Relaxed surfaces of C3Zr2Hf4O6K2 (C2/m)

Miller indices refer to the conventional cell with roughly a = 5.7 Å, b = 9.8 Å, c = 8.7 Å, beta = 90.0°. A slab's termination, or an adsorbate's site, needn't be the most stable one. Unless it was free, the lattice is the bulk crystal's, which may come from another functional.

A (001) slab (3 C, 4 Hf, 2 K, 6 O and 2 Zr atoms), relaxed in RPBE:
17
Lattice="5.6718 0 0 2.8359 4.9161 0 0 0 24.7971" pbc="T T F"
K 5.66 3.277 7.901
O 4.744 1.692 9.936
O 7.535 3.252 9.937
O 4.697 4.89 9.937
Zr 3.771 0.012 11.05
Hf 0.941 1.63 11.048
Hf 3.756 3.276 11.048
C 5.659 0 12.399
C 2.823 1.644 12.395
C 5.659 3.272 12.402
Hf 4.726 1.64 13.749
Hf 7.541 3.286 13.749
Zr 4.711 4.904 13.747
O 3.785 0.026 14.86
O 6.619 1.664 14.861
O 3.738 3.225 14.861
K 2.822 1.64 16.897

A (001) slab with CO added as an adsorbate (10 C, 12 Hf, 6 K, 19 O and 6 Zr atoms), relaxed in RPBE with the first 30 atoms held:
53
Lattice="8.5078 4.9161 0 -8.5078 4.9161 0 0 0 24.7971" pbc="T T F"
K -0.012 3.277 6.651
K 5.66 3.277 6.651
K 2.824 8.193 6.651
O -0.928 1.692 8.686
O -3.809 3.252 8.687
O 1.863 3.252 8.687
O -6.647 4.89 8.687
O -0.975 4.89 8.687
O 4.697 4.89 8.687
O -3.764 6.608 8.686
O 1.908 6.608 8.686
O -0.973 8.168 8.687
Hf 0.941 1.63 9.798
Hf -1.916 3.276 9.798
Hf 3.756 3.276 9.798
Zr -4.737 4.928 9.8
Zr 0.935 4.928 9.8
Zr 6.607 4.928 9.8
Hf -1.895 6.546 9.798
Hf 3.777 6.546 9.798
Hf 0.92 8.192 9.798
C 2.823 1.644 11.145
C -2.849 4.916 11.149
C 2.823 4.916 11.149
C 8.495 4.916 11.149
C -0.013 6.56 11.145
C 5.659 6.56 11.145
C -0.013 3.272 11.152
C 5.659 3.272 11.152
C 2.823 8.189 11.152
Hf -0.945 1.64 12.497
Hf -3.803 3.286 12.5
Hf 1.869 3.287 12.5
Zr -6.634 4.903 12.496
Zr -0.961 4.904 12.499
Zr 4.71 4.903 12.495
Hf -3.781 6.556 12.498
Hf 1.89 6.556 12.501
Hf -0.967 8.203 12.499
O 0.947 1.665 13.611
O -1.934 3.223 13.612
O 3.738 3.223 13.611
O -4.723 4.942 13.611
O 0.95 4.941 13.608
O 6.621 4.942 13.609
O -1.891 6.582 13.606
O 3.784 6.581 13.612
O 0.902 8.143 13.605
K -5.681 6.545 15.636
K 5.672 6.531 15.637
K -0.037 6.594 15.665
C -0.695 7.725 18.447
O -0.85 8.002 19.561

A (001) slab with CO added as an adsorbate (10 C, 12 Hf, 6 K, 19 O and 6 Zr atoms), relaxed in RPBE with the first 30 atoms held:
53
Lattice="8.5078 4.9161 0 -8.5078 4.9161 0 0 0 24.7971" pbc="T T F"
K -0.012 3.277 6.651
K 5.66 3.277 6.651
K 2.824 8.193 6.651
O -0.928 1.692 8.686
O -3.809 3.252 8.687
O 1.863 3.252 8.687
O -6.647 4.89 8.687
O -0.975 4.89 8.687
O 4.697 4.89 8.687
O -3.764 6.608 8.686
O 1.908 6.608 8.686
O -0.973 8.168 8.687
Hf 0.941 1.63 9.798
Hf -1.916 3.276 9.798
Hf 3.756 3.276 9.798
Zr -4.737 4.928 9.8
Zr 0.935 4.928 9.8
Zr 6.607 4.928 9.8
Hf -1.895 6.546 9.798
Hf 3.777 6.546 9.798
Hf 0.92 8.192 9.798
C 2.823 1.644 11.145
C -2.849 4.916 11.149
C 2.823 4.916 11.149
C 8.495 4.916 11.149
C -0.013 6.56 11.145
C 5.659 6.56 11.145
C -0.013 3.272 11.152
C 5.659 3.272 11.152
C 2.823 8.189 11.152
Hf -0.947 1.64 12.5
Hf -3.803 3.288 12.495
Hf 1.87 3.287 12.502
Zr -6.635 4.902 12.49
Zr -0.961 4.906 12.502
Zr 4.71 4.903 12.497
Hf -3.782 6.557 12.503
Hf 1.892 6.556 12.493
Hf -0.968 8.202 12.502
O 0.944 1.664 13.609
O -1.936 3.225 13.611
O 3.735 3.22 13.614
O -4.723 4.939 13.608
O 0.952 4.943 13.608
O 6.62 4.943 13.614
O -1.886 6.582 13.613
O 3.782 6.582 13.607
O 0.905 8.144 13.601
K -2.893 1.681 15.634
K -5.755 6.459 15.644
K 0.123 6.604 15.667
C 2.475 7.835 17.407
O -4.887 2.88 17.661

A (001) slab (9 C, 12 Hf, 6 K, 18 O and 6 Zr atoms), relaxed in RPBE with the first 30 atoms held:
51
Lattice="8.5078 4.9161 0 -8.5078 4.9161 0 0 0 24.7971" pbc="T T F"
K -0.012 3.277 6.651
K 5.66 3.277 6.651
K 2.824 8.193 6.651
O -0.928 1.692 8.686
O -3.809 3.252 8.687
O 1.863 3.252 8.687
O -6.647 4.89 8.687
O -0.975 4.89 8.687
O 4.697 4.89 8.687
O -3.764 6.608 8.686
O 1.908 6.608 8.686
O -0.973 8.168 8.687
Hf 0.941 1.63 9.798
Hf -1.916 3.276 9.798
Hf 3.756 3.276 9.798
Zr -4.737 4.928 9.8
Zr 0.935 4.928 9.8
Zr 6.607 4.928 9.8
Hf -1.895 6.546 9.798
Hf 3.777 6.546 9.798
Hf 0.92 8.192 9.798
C 2.823 1.644 11.145
C -2.849 4.916 11.149
C 2.823 4.916 11.149
C 8.495 4.916 11.149
C -0.013 6.56 11.145
C 5.659 6.56 11.145
C -0.013 3.272 11.152
C 5.659 3.272 11.152
C 2.823 8.189 11.152
Hf -0.946 1.64 12.501
Hf -3.803 3.287 12.501
Hf 1.869 3.287 12.501
Zr -6.634 4.904 12.498
Zr -0.962 4.904 12.498
Zr 4.71 4.904 12.498
Hf -3.782 6.556 12.501
Hf 1.89 6.556 12.5
Hf -0.967 8.203 12.501
O 0.947 1.665 13.606
O -1.935 3.223 13.607
O 3.737 3.223 13.607
O -4.723 4.942 13.607
O 0.949 4.942 13.607
O 6.62 4.942 13.607
O -1.888 6.581 13.606
O 3.783 6.581 13.606
O 0.901 8.139 13.606
K 2.822 1.637 15.667
K -0.01 6.555 15.666
K 5.658 6.555 15.667
